Relaxed structures from a DFT study of these cases:
- a 2-atom Ir cluster on bare NiAl(110)
- a single Ir adatom on bare NiAl(110)
- a 3-atom Ir cluster on bare NiAl(110)
- a 4-atom Ir cluster on bare NiAl(110)
- a 5-atom Ir cluster on bare NiAl(110)
- a 6-atom Ir cluster on bare NiAl(110)

They can include metastable forms and reference structures, such as a clean host or a free molecule. Learned potentials proposed many of the starting structures, and made any amorphous part.

A slab (Al32Ir5Ni32, net moment 2.9 μB), relaxed in r2SCAN+rVV10 with the first 32 atoms held:
69
Lattice="11.4299 0 0 -5.7149 8.0822 0 0 0 24.6" pbc="T T F"
Al 1.429 0 2
Al 4.286 0 2
Al 7.144 0 2
Al 10.001 0 2
Ni 0 2.021 2
Ni 2.858 2.021 2
Ni 5.715 2.021 2
Ni 8.572 2.021 2
Al -1.429 4.041 2
Al 1.429 4.041 2
Al 4.286 4.041 2
Al 7.144 4.041 2
Ni -2.858 6.062 2
Ni 0 6.062 2
Ni 2.858 6.062 2
Ni 5.715 6.062 2
Ni 0 0 4.021
Ni 2.858 0 4.021
Ni 5.715 0 4.021
Ni 8.572 0 4.021
Al -1.429 2.021 4.021
Al 1.429 2.021 4.021
Al 4.286 2.021 4.021
Al 7.144 2.021 4.021
Ni -2.858 4.041 4.021
Ni 0 4.041 4.021
Ni 2.858 4.041 4.021
Ni 5.715 4.041 4.021
Al -4.286 6.062 4.021
Al -1.429 6.062 4.021
Al 1.429 6.062 4.021
Al 4.286 6.062 4.021
Ni -2.806 6.062 5.94
Ni -0.051 6.061 5.94
Al 1.461 0.012 6.015
Al 4.287 0.042 5.998
Al 7.112 0.012 6.013
Al -1.429 3.999 5.997
Al 1.396 4.029 6.015
Al 7.176 4.03 6.013
Ni 2.861 6.061 6.025
Ni 5.711 6.063 6.024
Ni -0.025 1.967 6.087
Ni 8.598 1.968 6.09
Ni 2.882 2.074 6.087
Ni 5.69 2.073 6.09
Al 4.287 4.055 6.13
Al 4.285 8.069 6.13
Ni 2.964 0.079 7.929
Ni 5.609 0.077 7.929
Ni -2.752 3.963 7.929
Ni -0.107 3.961 7.93
Al -4.018 6.062 7.961
Al 1.16 6.061 7.961
Ni 2.581 4.082 8.07
Ni 5.991 4.085 8.065
Al -1.429 6.061 8.114
Al 4.287 6.062 8.07
Ni -5.439 8.041 8.07
Ni 2.581 8.038 8.065
Al 1.429 2.02 8.157
Al 7.144 2.02 8.157
Al 9.999 1.882 8.345
Al 4.289 2.158 8.344
Ir 4.289 4.215 9.878
Ir 2.582 6.057 9.852
Ir 5.99 6.065 9.852
Ir 4.283 7.907 9.878
Ir 4.286 6.061 11.715

A slab (Al32Ir5Ni32, net moment 1.6 μB), relaxed in r2SCAN+rVV10 with the first 32 atoms held:
69
Lattice="11.4299 0 0 -5.7149 8.0822 0 0 0 24.6" pbc="T T F"
Al 1.429 0 2
Al 4.286 0 2
Al 7.144 0 2
Al 10.001 0 2
Ni 0 2.021 2
Ni 2.858 2.021 2
Ni 5.715 2.021 2
Ni 8.572 2.021 2
Al -1.429 4.041 2
Al 1.429 4.041 2
Al 4.286 4.041 2
Al 7.144 4.041 2
Ni -2.858 6.062 2
Ni 0 6.062 2
Ni 2.858 6.062 2
Ni 5.715 6.062 2
Ni 0 0 4.021
Ni 2.858 0 4.021
Ni 5.715 0 4.021
Ni 8.572 0 4.021
Al -1.429 2.021 4.021
Al 1.429 2.021 4.021
Al 4.286 2.021 4.021
Al 7.144 2.021 4.021
Ni -2.858 4.041 4.021
Ni 0 4.041 4.021
Ni 2.858 4.041 4.021
Ni 5.715 4.041 4.021
Al -4.286 6.062 4.021
Al -1.429 6.062 4.021
Al 1.429 6.062 4.021
Al 4.286 6.062 4.021
Al 7.107 0.013 6.017
Al 10.04 0.013 6.014
Al 1.39 4.029 6.014
Al 4.324 4.028 6.016
Ni -2.858 6.062 6.049
Ni -0.066 6.063 5.987
Ni 2.858 6.062 5.976
Ni 5.781 6.061 5.986
Al 1.435 0.017 6.059
Al 4.279 0.017 6.06
Ni 0 2.021 6.067
Ni 2.857 2.033 6.051
Ni 5.715 2.021 6.067
Ni 8.573 2.009 6.05
Al -1.435 4.026 6.059
Al 7.15 4.025 6.06
Ni 8.578 0.118 7.877
Ni 2.856 3.924 7.875
Al 1.374 6.063 7.874
Al 4.341 6.06 7.874
Ni 2.857 0.015 7.974
Ni 8.571 4.028 7.974
Ni 0.045 0.047 8.061
Ni 5.666 0.048 8.064
Ni -0.047 3.997 8.06
Ni 5.764 3.993 8.064
Al -1.425 6.062 8.184
Al 7.139 6.063 8.185
Al -1.419 2.006 8.251
Al 1.418 2.038 8.252
Al 4.293 2.039 8.251
Al 7.138 2.002 8.251
Ir 1.614 4.781 9.877
Ir 4.094 4.78 9.878
Ir 1.623 7.343 9.878
Ir 4.103 7.339 9.879
Ir 2.857 6.06 11.689

A slab (Al32Ir5Ni32, net moment 3.3 μB), relaxed in r2SCAN+rVV10 with the first 32 atoms held:
69
Lattice="11.4299 0 0 -5.7149 8.0822 0 0 0 24.6" pbc="T T F"
Al 1.429 0 2
Al 4.286 0 2
Al 7.144 0 2
Al 10.001 0 2
Ni 0 2.021 2
Ni 2.858 2.021 2
Ni 5.715 2.021 2
Ni 8.572 2.021 2
Al -1.429 4.041 2
Al 1.429 4.041 2
Al 4.286 4.041 2
Al 7.144 4.041 2
Ni -2.858 6.062 2
Ni 0 6.062 2
Ni 2.858 6.062 2
Ni 5.715 6.062 2
Ni 0 0 4.021
Ni 2.858 0 4.021
Ni 5.715 0 4.021
Ni 8.572 0 4.021
Al -1.429 2.021 4.021
Al 1.429 2.021 4.021
Al 4.286 2.021 4.021
Al 7.144 2.021 4.021
Ni -2.858 4.041 4.021
Ni 0 4.041 4.021
Ni 2.858 4.041 4.021
Ni 5.715 4.041 4.021
Al -4.286 6.062 4.021
Al -1.429 6.062 4.021
Al 1.429 6.062 4.021
Al 4.286 6.062 4.021
Ni 5.742 1.988 5.94
Al 1.425 0.002 6.015
Al 4.219 0.049 5.962
Ni 2.792 2.039 5.982
Ni 8.586 2.02 6.015
Al 1.436 4.086 6.039
Al 7.161 4.054 6.043
Ni -2.85 6.048 6.023
Ni -0.01 6.075 6.044
Ni 5.718 6.08 5.998
Al 10.015 0.024 6.061
Ni 0.033 2.058 6.057
Al -1.428 4.043 6.084
Al 4.273 4.026 6.065
Ni 2.86 6.085 6.075
Al 1.463 8.062 6.066
Ni -0.237 7.972 7.83
Ni 0.087 0.089 7.945
Ni 4.254 2.072 7.906
Al 7.034 1.925 7.956
Ni 0.087 4.082 7.981
Ni 2.809 4.227 8.015
Ni -2.863 8.021 7.951
Ni 8.561 4.028 8.088
Ir 5.728 4.185 8.054
Ni 8.798 0.073 8.157
Al -1.287 2.098 8.161
Al -1.462 5.985 8.17
Al -4.258 6.137 8.177
Al 4.329 6.178 8.166
Al 1.604 2.033 8.267
Al 1.431 6.176 8.257
Ir 6.844 0.113 9.822
Al 4.232 0.546 9.867
Ir 8.42 2.064 9.879
Ir 5.754 2.469 9.989
Ir 3.229 2.827 9.977

A slab (Al32Ir5Ni32, net moment 0.5 μB), relaxed in RPBE with the first 32 atoms held:
69
Lattice="11.4299 0 0 -5.7149 8.0822 0 0 0 24.6" pbc="T T F"
Al 1.429 0 2
Al 4.286 0 2
Al 7.144 0 2
Al 10.001 0 2
Ni 0 2.021 2
Ni 2.858 2.021 2
Ni 5.715 2.021 2
Ni 8.572 2.021 2
Al -1.429 4.041 2
Al 1.429 4.041 2
Al 4.286 4.041 2
Al 7.144 4.041 2
Ni -2.858 6.062 2
Ni 0 6.062 2
Ni 2.858 6.062 2
Ni 5.715 6.062 2
Ni 0 0 4.021
Ni 2.858 0 4.021
Ni 5.715 0 4.021
Ni 8.572 0 4.021
Al -1.429 2.021 4.021
Al 1.429 2.021 4.021
Al 4.286 2.021 4.021
Al 7.144 2.021 4.021
Ni -2.858 4.041 4.021
Ni 0 4.041 4.021
Ni 2.858 4.041 4.021
Ni 5.715 4.041 4.021
Al -4.286 6.062 4.021
Al -1.429 6.062 4.021
Al 1.429 6.062 4.021
Al 4.286 6.062 4.021
Al 7.064 4.032 6.035
Al 9.99 0.034 6.129
Ni 0.025 2.027 6.141
Ni 2.865 2.001 6.089
Ni 5.69 1.986 6.145
Ni 8.573 2.041 6.119
Al -1.369 4.038 6.095
Al 1.449 4.047 6.125
Al 4.278 4.041 6.086
Ni -2.878 6.04 6.083
Ni 0.033 6.073 6.073
Ni 2.869 6.092 6.1
Ni 5.695 6.091 6.109
Al -4.274 8.08 6.118
Al -1.435 8.066 6.146
Al 7.153 0.02 6.182
Ni 8.479 4.01 7.859
Ni 0.007 0.022 8.085
Ni 2.923 4.043 8.08
Ni 5.608 4.032 8.143
Al -1.451 6.021 8.115
Ni 2.819 0.024 8.205
Ni 8.648 0.056 8.25
Ni -0.029 8.07 8.219
Al 1.486 2.012 8.314
Al 4.253 1.997 8.319
Al 7.036 2.02 8.339
Al -1.314 2.094 8.302
Ni 0.256 4.063 8.301
Al 1.578 6.123 8.265
Al 4.294 6.095 8.317
Al 7.039 6.051 8.298
Ir -1.63 4.074 10.014
Ir 7.252 4.133 10.096
Ir -0.025 6.029 10.071
Ir -2.825 6.391 10.116
Ir 8.583 1.816 10.177

A slab (Al32Ir5Ni32, net moment 1.4 μB), relaxed in RPBE with the first 32 atoms held:
69
Lattice="11.4299 0 0 -5.7149 8.0822 0 0 0 24.6" pbc="T T F"
Al 1.429 0 2
Al 4.286 0 2
Al 7.144 0 2
Al 10.001 0 2
Ni 0 2.021 2
Ni 2.858 2.021 2
Ni 5.715 2.021 2
Ni 8.572 2.021 2
Al -1.429 4.041 2
Al 1.429 4.041 2
Al 4.286 4.041 2
Al 7.144 4.041 2
Ni -2.858 6.062 2
Ni 0 6.062 2
Ni 2.858 6.062 2
Ni 5.715 6.062 2
Ni 0 0 4.021
Ni 2.858 0 4.021
Ni 5.715 0 4.021
Ni 8.572 0 4.021
Al -1.429 2.021 4.021
Al 1.429 2.021 4.021
Al 4.286 2.021 4.021
Al 7.144 2.021 4.021
Ni -2.858 4.041 4.021
Ni 0 4.041 4.021
Ni 2.858 4.041 4.021
Ni 5.715 4.041 4.021
Al -4.286 6.062 4.021
Al -1.429 6.062 4.021
Al 1.429 6.062 4.021
Al 4.286 6.062 4.021
Ni -2.816 6.062 6.006
Ni -0.042 6.062 6.005
Al 1.455 0.012 6.093
Al 4.286 0.04 6.073
Al 7.117 0.012 6.093
Al -1.429 4.002 6.072
Al 1.402 4.03 6.093
Al 7.17 4.03 6.093
Ni 2.864 6.062 6.096
Ni 5.708 6.062 6.096
Ni -0.025 1.973 6.158
Ni 8.598 1.973 6.16
Ni 2.883 2.069 6.159
Ni 5.689 2.069 6.16
Al 4.286 4.056 6.206
Al 4.286 8.068 6.206
Ni 2.966 0.083 8.072
Ni 5.607 0.083 8.072
Ni -2.749 3.958 8.072
Ni -0.108 3.958 8.072
Al -4.027 6.062 8.1
Al 1.17 6.062 8.1
Ni 2.598 4.081 8.215
Ni 5.974 4.081 8.214
Al 4.286 6.062 8.241
Ni -5.456 8.043 8.215
Ni 2.599 8.042 8.215
Al 1.429 2.021 8.298
Al 7.144 2.021 8.298
Al -1.429 6.062 8.264
Al 10.001 1.881 8.528
Al 4.286 2.16 8.528
Ir 4.286 4.211 10.109
Ir 2.562 6.061 10.067
Ir 6.01 6.062 10.067
Ir 4.286 7.912 10.109
Ir 4.286 6.062 11.972

A slab (Al32Ir6Ni32, net moment 1 μB), relaxed in r2SCAN+rVV10 with the first 32 atoms held:
70
Lattice="11.4299 0 0 -5.7149 8.0822 0 0 0 24.6" pbc="T T F"
Al 1.429 0 2
Al 4.286 0 2
Al 7.144 0 2
Al 10.001 0 2
Ni 0 2.021 2
Ni 2.858 2.021 2
Ni 5.715 2.021 2
Ni 8.572 2.021 2
Al -1.429 4.041 2
Al 1.429 4.041 2
Al 4.286 4.041 2
Al 7.144 4.041 2
Ni -2.858 6.062 2
Ni 0 6.062 2
Ni 2.858 6.062 2
Ni 5.715 6.062 2
Ni 0 0 4.021
Ni 2.858 0 4.021
Ni 5.715 0 4.021
Ni 8.572 0 4.021
Al -1.429 2.021 4.021
Al 1.429 2.021 4.021
Al 4.286 2.021 4.021
Al 7.144 2.021 4.021
Ni -2.858 4.041 4.021
Ni 0 4.041 4.021
Ni 2.858 4.041 4.021
Ni 5.715 4.041 4.021
Al -4.286 6.062 4.021
Al -1.429 6.062 4.021
Al 1.429 6.062 4.021
Al 4.286 6.062 4.021
Al 9.933 0.003 6.016
Ni 0.011 2.011 6.013
Ni 2.905 2.008 6.018
Ni 5.712 2.024 6.018
Ni 8.513 2.036 5.992
Al 1.44 4.016 6.024
Al 4.308 4.049 6.011
Al 7.117 4.056 6.038
Ni 5.703 6.106 6.04
Al -4.229 8.075 6.022
Al -1.406 8.055 6.011
Al 1.417 8.058 6.041
Al -1.436 4.032 6.095
Ni -2.824 6.031 6.091
Ni -0.015 6.011 6.078
Ni 2.853 6.045 6.055
Ni -0.027 0.138 7.804
Al 9.91 2.086 7.923
Ni 2.92 3.994 7.912
Ni -0.024 7.975 7.943
Ni 5.654 3.978 8.018
Ni -2.676 8.001 8.028
Al 7.003 1.933 8.149
Ni 0.279 3.948 8.111
Ni 8.289 3.967 8.114
Al 4.243 6.035 8.128
Al -4.269 6.09 8.083
Ni 2.707 8.006 8.096
Al 1.675 1.923 8.151
Al 4.335 1.966 8.151
Al -1.399 5.928 8.25
Al 1.441 6.001 8.166
Ir -0.036 1.943 9.793
Ir 8.648 1.784 9.914
Ir -1.456 4.033 9.867
Ir -4.398 7.826 9.875
Ir 4.439 7.762 9.915
Ir 5.769 5.558 9.959

A slab (Al32Ir6Ni32, net moment 2.6 μB), relaxed in r2SCAN+rVV10 with the first 32 atoms held:
70
Lattice="11.4299 0 0 -5.7149 8.0822 0 0 0 24.6" pbc="T T F"
Al 1.429 0 2
Al 4.286 0 2
Al 7.144 0 2
Al 10.001 0 2
Ni 0 2.021 2
Ni 2.858 2.021 2
Ni 5.715 2.021 2
Ni 8.572 2.021 2
Al -1.429 4.041 2
Al 1.429 4.041 2
Al 4.286 4.041 2
Al 7.144 4.041 2
Ni -2.858 6.062 2
Ni 0 6.062 2
Ni 2.858 6.062 2
Ni 5.715 6.062 2
Ni 0 0 4.021
Ni 2.858 0 4.021
Ni 5.715 0 4.021
Ni 8.572 0 4.021
Al -1.429 2.021 4.021
Al 1.429 2.021 4.021
Al 4.286 2.021 4.021
Al 7.144 2.021 4.021
Ni -2.858 4.041 4.021
Ni 0 4.041 4.021
Ni 2.858 4.041 4.021
Ni 5.715 4.041 4.021
Al -4.286 6.062 4.021
Al -1.429 6.062 4.021
Al 1.429 6.062 4.021
Al 4.286 6.062 4.021
Al 1.438 0.006 6.045
Al 9.995 0.006 6.046
Ni 0 2.042 6.002
Ni 2.898 2.028 6.047
Ni 8.53 2.026 6.047
Al -1.476 4.042 5.987
Al 1.476 4.041 5.987
Al 4.331 4.041 6.017
Al 7.099 4.042 6.017
Ni 0.001 6.041 6.002
Ni -2.898 6.055 6.047
Ni 2.9 6.057 6.046
Al -1.438 8.077 6.045
Al 1.435 8.077 6.046
Ni 5.715 2.007 6.104
Ni 5.714 6.077 6.104
Ni 0.001 4.042 7.775
Ni 2.957 4.043 7.886
Ni 8.472 4.041 7.887
Ni 2.858 0.001 7.982
Ni 5.715 0.036 7.959
Ni 8.573 0.001 7.98
Al 1.42 1.972 8.049
Al 10.01 1.972 8.048
Ni 5.715 4.041 7.992
Al -1.42 6.111 8.049
Al 1.42 6.112 8.047
Ni 5.715 8.047 7.959
Al 4.27 1.996 8.303
Al 7.156 1.997 8.303
Al -4.27 6.087 8.302
Al 4.274 6.086 8.302
Ir -0.001 2.803 9.912
Ir 0.001 5.281 9.911
Ir 2.566 2.822 10.012
Ir 8.863 2.825 10.01
Ir -2.566 5.263 10.012
Ir 2.567 5.26 10.01

A slab (Al32Ir6Ni32, net moment 3.4 μB), relaxed in r2SCAN+rVV10 with the first 32 atoms held:
70
Lattice="11.4299 0 0 -5.7149 8.0822 0 0 0 24.6" pbc="T T F"
Al 1.429 0 2
Al 4.286 0 2
Al 7.144 0 2
Al 10.001 0 2
Ni 0 2.021 2
Ni 2.858 2.021 2
Ni 5.715 2.021 2
Ni 8.572 2.021 2
Al -1.429 4.041 2
Al 1.429 4.041 2
Al 4.286 4.041 2
Al 7.144 4.041 2
Ni -2.858 6.062 2
Ni 0 6.062 2
Ni 2.858 6.062 2
Ni 5.715 6.062 2
Ni 0 0 4.021
Ni 2.858 0 4.021
Ni 5.715 0 4.021
Ni 8.572 0 4.021
Al -1.429 2.021 4.021
Al 1.429 2.021 4.021
Al 4.286 2.021 4.021
Al 7.144 2.021 4.021
Ni -2.858 4.041 4.021
Ni 0 4.041 4.021
Ni 2.858 4.041 4.021
Ni 5.715 4.041 4.021
Al -4.286 6.062 4.021
Al -1.429 6.062 4.021
Al 1.429 6.062 4.021
Al 4.286 6.062 4.021
Al 1.34 4.042 5.94
Al 1.341 8.081 5.936
Al 4.274 0.044 6.021
Al -1.441 3.997 6.022
Ni -2.833 6.063 6.034
Ni -0.075 6.061 6.002
Ni 2.87 6.059 6.022
Ni 5.771 6.062 6.04
Al 1.463 0.013 6.06
Al 10.073 -0.001 6.069
Ni 0.019 1.991 6.111
Ni 8.574 1.983 6.088
Ni 2.856 2.056 6.085
Ni 5.736 2.05 6.117
Al 4.361 4.04 6.063
Al 7.178 4.028 6.056
Ni 8.402 0.022 7.736
Ni 2.696 4.014 7.735
Ni 5.648 0.045 7.986
Ni 2.933 0.087 7.974
Ni -2.78 3.958 7.971
Ni -0.071 3.992 7.993
Al 1.343 6.061 7.988
Al 4.275 6.058 8.016
Ni 0.31 0.044 8.179
Ni 6.011 4.008 8.162
Al -4.067 6.062 8.162
Al -1.382 6.063 8.171
Al 10.056 1.932 8.295
Al 4.345 2.106 8.294
Al 7.176 1.935 8.456
Al 1.467 2.115 8.485
Ir 4.048 4.207 9.725
Ir 4.049 7.91 9.717
Ir 1.547 4.561 9.871
Ir 5.734 6.062 9.931
Ir 1.541 7.56 9.877
Ir 3.172 6.065 11.199

A slab (Al32Ir6Ni32, net moment 2.4 μB), relaxed in r2SCAN+rVV10 with the first 32 atoms held:
70
Lattice="11.4299 0 0 -5.7149 8.0822 0 0 0 24.6" pbc="T T F"
Al 1.429 0 2
Al 4.286 0 2
Al 7.144 0 2
Al 10.001 0 2
Ni 0 2.021 2
Ni 2.858 2.021 2
Ni 5.715 2.021 2
Ni 8.572 2.021 2
Al -1.429 4.041 2
Al 1.429 4.041 2
Al 4.286 4.041 2
Al 7.144 4.041 2
Ni -2.858 6.062 2
Ni 0 6.062 2
Ni 2.858 6.062 2
Ni 5.715 6.062 2
Ni 0 0 4.021
Ni 2.858 0 4.021
Ni 5.715 0 4.021
Ni 8.572 0 4.021
Al -1.429 2.021 4.021
Al 1.429 2.021 4.021
Al 4.286 2.021 4.021
Al 7.144 2.021 4.021
Ni -2.858 4.041 4.021
Ni 0 4.041 4.021
Ni 2.858 4.041 4.021
Ni 5.715 4.041 4.021
Al -4.286 6.062 4.021
Al -1.429 6.062 4.021
Al 1.429 6.062 4.021
Al 4.286 6.062 4.021
Al -1.507 8.026 5.949
Al 1.431 0.029 5.996
Al 7.199 0.004 6.041
Ni 2.87 2.046 6
Ni 5.656 1.957 5.981
Ni 0.004 2.071 6.041
Ni 8.633 2.06 6.043
Al 7.083 4.021 5.98
Al 1.462 4.076 6.014
Al 4.307 4.063 6.015
Ni 5.721 6.088 6.037
Al 10.019 0.038 6.053
Ni -2.913 6.039 6.062
Ni 0.033 6.071 6.091
Ni 2.895 6.11 6.063
Al -1.411 4.119 6.213
Ni -0.186 7.973 7.767
Ni 0.103 0.063 7.927
Al 7.03 1.903 7.933
Ni 2.932 4.136 7.918
Ni 2.848 0.049 7.958
Ni 5.655 4.12 8.035
Al 1.547 2.063 8.141
Al 4.249 2.091 8.108
Ir 8.285 4.076 8.117
Ni 0.377 4.166 8.125
Ni 8.871 0.102 8.196
Al -1.172 2.093 8.196
Ni -1.514 6.015 8.189
Al 4.372 6.13 8.17
Al -4.262 6.206 8.212
Al 1.597 6.228 8.223
Ir 6.932 0.065 9.832
Ir -1.309 4.036 9.812
Ir 4.338 0.276 9.904
Ir 8.484 2.124 9.891
Ir 5.814 2.379 9.979
Al -0.188 6.173 10.261

A slab (Al32Ir6Ni32, net moment 1 μB), relaxed in r2SCAN+rVV10 with the first 32 atoms held:
70
Lattice="11.4299 0 0 -5.7149 8.0822 0 0 0 24.6" pbc="T T F"
Al 1.429 0 2
Al 4.286 0 2
Al 7.144 0 2
Al 10.001 0 2
Ni 0 2.021 2
Ni 2.858 2.021 2
Ni 5.715 2.021 2
Ni 8.572 2.021 2
Al -1.429 4.041 2
Al 1.429 4.041 2
Al 4.286 4.041 2
Al 7.144 4.041 2
Ni -2.858 6.062 2
Ni 0 6.062 2
Ni 2.858 6.062 2
Ni 5.715 6.062 2
Ni 0 0 4.021
Ni 2.858 0 4.021
Ni 5.715 0 4.021
Ni 8.572 0 4.021
Al -1.429 2.021 4.021
Al 1.429 2.021 4.021
Al 4.286 2.021 4.021
Al 7.144 2.021 4.021
Ni -2.858 4.041 4.021
Ni 0 4.041 4.021
Ni 2.858 4.041 4.021
Ni 5.715 4.041 4.021
Al -4.286 6.062 4.021
Al -1.429 6.062 4.021
Al 1.429 6.062 4.021
Al 4.286 6.062 4.021
Al 9.989 0.026 6.023
Ni -0.018 2.034 6.009
Ni 2.923 2.001 5.99
Ni 5.722 2.015 6.022
Ni 8.519 2.031 6.016
Al 1.502 4.036 6.017
Al -1.493 4.051 6.027
Al 4.3 4.063 6.041
Al 7.121 4.069 6.016
Ni 0.013 6.014 6.042
Al -1.399 8.064 6.039
Al 1.407 8.069 6.013
Al 1.433 0.011 6.095
Ni -2.892 6.092 6.091
Ni 2.865 6.077 6.057
Ni 5.729 6.113 6.077
Ni 0.028 3.897 7.802
Ni 8.509 0.043 7.913
Al 1.515 1.959 7.918
Ni 5.741 4.144 7.947
Ni 5.776 0.049 8.023
Ni 8.38 4.128 8.046
Ni 3.117 0.071 8.098
Ni 11.165 0.09 8.102
Al 4.431 2.098 8.147
Al 9.755 2.114 8.134
Ni 3.029 4.115 8.107
Al -1.445 6.038 8.088
Al 1.477 6.079 8.128
Al 7.096 2.07 8.159
Al 4.278 6.125 8.168
Al -4.322 6.202 8.251
Ir 0.025 2.084 9.784
Ir 1.45 0.001 9.898
Ir 2.78 2.236 9.902
Ir -1.312 4.29 9.873
Ir 1.283 4.344 9.909
Ir -0.042 6.548 9.968

A slab (Al32Ir6Ni32, net moment 2.6 μB), relaxed in r2SCAN+rVV10 with the first 32 atoms held:
70
Lattice="11.4299 0 0 -5.7149 8.0822 0 0 0 24.6" pbc="T T F"
Al 1.429 0 2
Al 4.286 0 2
Al 7.144 0 2
Al 10.001 0 2
Ni 0 2.021 2
Ni 2.858 2.021 2
Ni 5.715 2.021 2
Ni 8.572 2.021 2
Al -1.429 4.041 2
Al 1.429 4.041 2
Al 4.286 4.041 2
Al 7.144 4.041 2
Ni -2.858 6.062 2
Ni 0 6.062 2
Ni 2.858 6.062 2
Ni 5.715 6.062 2
Ni 0 0 4.021
Ni 2.858 0 4.021
Ni 5.715 0 4.021
Ni 8.572 0 4.021
Al -1.429 2.021 4.021
Al 1.429 2.021 4.021
Al 4.286 2.021 4.021
Al 7.144 2.021 4.021
Ni -2.858 4.041 4.021
Ni 0 4.041 4.021
Ni 2.858 4.041 4.021
Ni 5.715 4.041 4.021
Al -4.286 6.062 4.021
Al -1.429 6.062 4.021
Al 1.429 6.062 4.021
Al 4.286 6.062 4.021
Al 7.146 0.004 6.049
Al 9.998 0.004 6.048
Ni 0.052 2.01 5.977
Ni 5.663 2.01 5.978
Ni 8.572 2.057 5.97
Al -1.357 4.06 6.023
Al 1.442 4.051 6.047
Al 4.274 4.051 6.047
Al 7.071 4.061 6.024
Ni 2.857 6.088 6.03
Ni 2.858 1.999 6.064
Ni -2.857 6.036 6.06
Ni 0.019 6.075 6.092
Ni 5.696 6.075 6.092
Al -4.283 8.066 6.057
Al -1.432 8.066 6.057
Ni 8.574 3.953 7.798
Al -1.369 2.008 7.911
Al 7.084 2.009 7.911
Ni 0.007 0.021 8.008
Ni 2.857 0.023 8.036
Ni 5.708 0.02 8.008
Ni 8.572 0.022 8.046
Ni 2.858 4.088 7.959
Ni 0.18 4.099 8.13
Ni 5.534 4.099 8.131
Al -1.369 6.09 8.142
Al 7.084 6.089 8.141
Al 1.483 2.019 8.156
Al 4.232 2.019 8.157
Al 1.468 6.123 8.176
Al 4.246 6.124 8.175
Ir 8.572 2.065 9.809
Ir -0.167 2.282 9.934
Ir 5.882 2.283 9.935
Ir -1.592 4.348 9.914
Ir 7.307 4.347 9.913
Ir -2.858 6.593 9.999

A slab (Al32Ir6Ni32, net moment 3.7 μB), relaxed in r2SCAN+rVV10 with the first 32 atoms held:
70
Lattice="11.4299 0 0 -5.7149 8.0822 0 0 0 24.6" pbc="T T F"
Al 1.429 0 2
Al 4.286 0 2
Al 7.144 0 2
Al 10.001 0 2
Ni 0 2.021 2
Ni 2.858 2.021 2
Ni 5.715 2.021 2
Ni 8.572 2.021 2
Al -1.429 4.041 2
Al 1.429 4.041 2
Al 4.286 4.041 2
Al 7.144 4.041 2
Ni -2.858 6.062 2
Ni 0 6.062 2
Ni 2.858 6.062 2
Ni 5.715 6.062 2
Ni 0 0 4.021
Ni 2.858 0 4.021
Ni 5.715 0 4.021
Ni 8.572 0 4.021
Al -1.429 2.021 4.021
Al 1.429 2.021 4.021
Al 4.286 2.021 4.021
Al 7.144 2.021 4.021
Ni -2.858 4.041 4.021
Ni 0 4.041 4.021
Ni 2.858 4.041 4.021
Ni 5.715 4.041 4.021
Al -4.286 6.062 4.021
Al -1.429 6.062 4.021
Al 1.429 6.062 4.021
Al 4.286 6.062 4.021
Al 4.204 4.051 5.938
Al -1.512 8.072 5.937
Ni 0.042 2.021 6.033
Ni 2.782 2.021 5.972
Ni 5.732 2.021 6.018
Al 1.434 4.084 6.028
Al -4.281 8.04 6.027
Al 7.193 0.007 6.08
Ni 8.623 2.021 6.051
Al -1.39 4.048 6.055
Al 7.193 4.035 6.082
Ni -2.854 6.021 6.102
Ni 5.724 6.03 6.07
Ni 0.009 6.094 6.071
Ni 2.861 6.103 6.102
Al 4.325 8.077 6.054
Ni 5.493 4.12 7.789
Ni -0.219 8.006 7.785
Al 4.195 2.02 7.893
Al 7.104 2.021 8.027
Ni 0.104 4.105 7.962
Ni 2.819 4.13 8.021
Ni -5.61 8.02 7.962
Ni -2.898 7.993 8.02
Ni 8.841 0.03 8.139
Ni -2.588 4.013 8.142
Al -1.172 2.021 8.169
Al 1.522 2.022 8.188
Al 7.185 5.955 8.305
Al -1.415 6.055 8.315
Al 4.299 6.072 8.311
Al 1.47 6.168 8.302
Ir 6.904 0.201 9.732
Ir 6.903 3.838 9.733
Ir 4.416 0.688 9.882
Ir 8.62 2.02 9.94
Ir 4.416 3.346 9.884
Ir 6.133 2.018 11.304

A slab (Al32Ir6Ni32, net moment 3.7 μB), relaxed in r2SCAN+rVV10 with the first 32 atoms held:
70
Lattice="11.4299 0 0 -5.7149 8.0822 0 0 0 24.6" pbc="T T F"
Al 1.429 0 2
Al 4.286 0 2
Al 7.144 0 2
Al 10.001 0 2
Ni 0 2.021 2
Ni 2.858 2.021 2
Ni 5.715 2.021 2
Ni 8.572 2.021 2
Al -1.429 4.041 2
Al 1.429 4.041 2
Al 4.286 4.041 2
Al 7.144 4.041 2
Ni -2.858 6.062 2
Ni 0 6.062 2
Ni 2.858 6.062 2
Ni 5.715 6.062 2
Ni 0 0 4.021
Ni 2.858 0 4.021
Ni 5.715 0 4.021
Ni 8.572 0 4.021
Al -1.429 2.021 4.021
Al 1.429 2.021 4.021
Al 4.286 2.021 4.021
Al 7.144 2.021 4.021
Ni -2.858 4.041 4.021
Ni 0 4.041 4.021
Ni 2.858 4.041 4.021
Ni 5.715 4.041 4.021
Al -4.286 6.062 4.021
Al -1.429 6.062 4.021
Al 1.429 6.062 4.021
Al 4.286 6.062 4.021
Al 7.059 0.01 5.937
Al 1.345 4.032 5.937
Al 4.291 0.043 6.027
Al -1.425 3.999 6.028
Ni -2.817 6.062 6.033
Ni -0.078 6.062 5.972
Ni 2.876 6.061 6.016
Al 1.467 0.007 6.056
Ni 0.004 1.98 6.103
Ni 8.582 1.988 6.072
Ni 2.866 2.054 6.072
Ni 5.719 2.062 6.104
Al 4.338 4.048 6.079
Al 7.182 4.034 6.056
Ni 5.768 6.062 6.05
Al 4.338 8.076 6.079
Ni 8.357 0.07 7.781
Ni 2.642 3.97 7.782
Al 1.337 6.063 7.89
Ni 2.961 0.065 7.963
Ni 5.673 0.087 8.02
Ni -2.754 3.977 7.963
Ni -0.041 3.955 8.021
Al 4.247 6.061 8.025
Ni 5.985 4.066 8.144
Ni -5.444 8.059 8.145
Al -4.031 6.062 8.17
Al -1.337 6.062 8.19
Al 10.044 1.916 8.302
Al 1.445 2.019 8.318
Al 7.16 2.022 8.32
Al 4.329 2.127 8.303
Ir 4.043 4.24 9.733
Ir 4.044 7.885 9.732
Ir 1.555 4.731 9.88
Ir 5.756 6.062 9.937
Ir 1.556 7.396 9.88
Ir 3.27 6.063 11.299
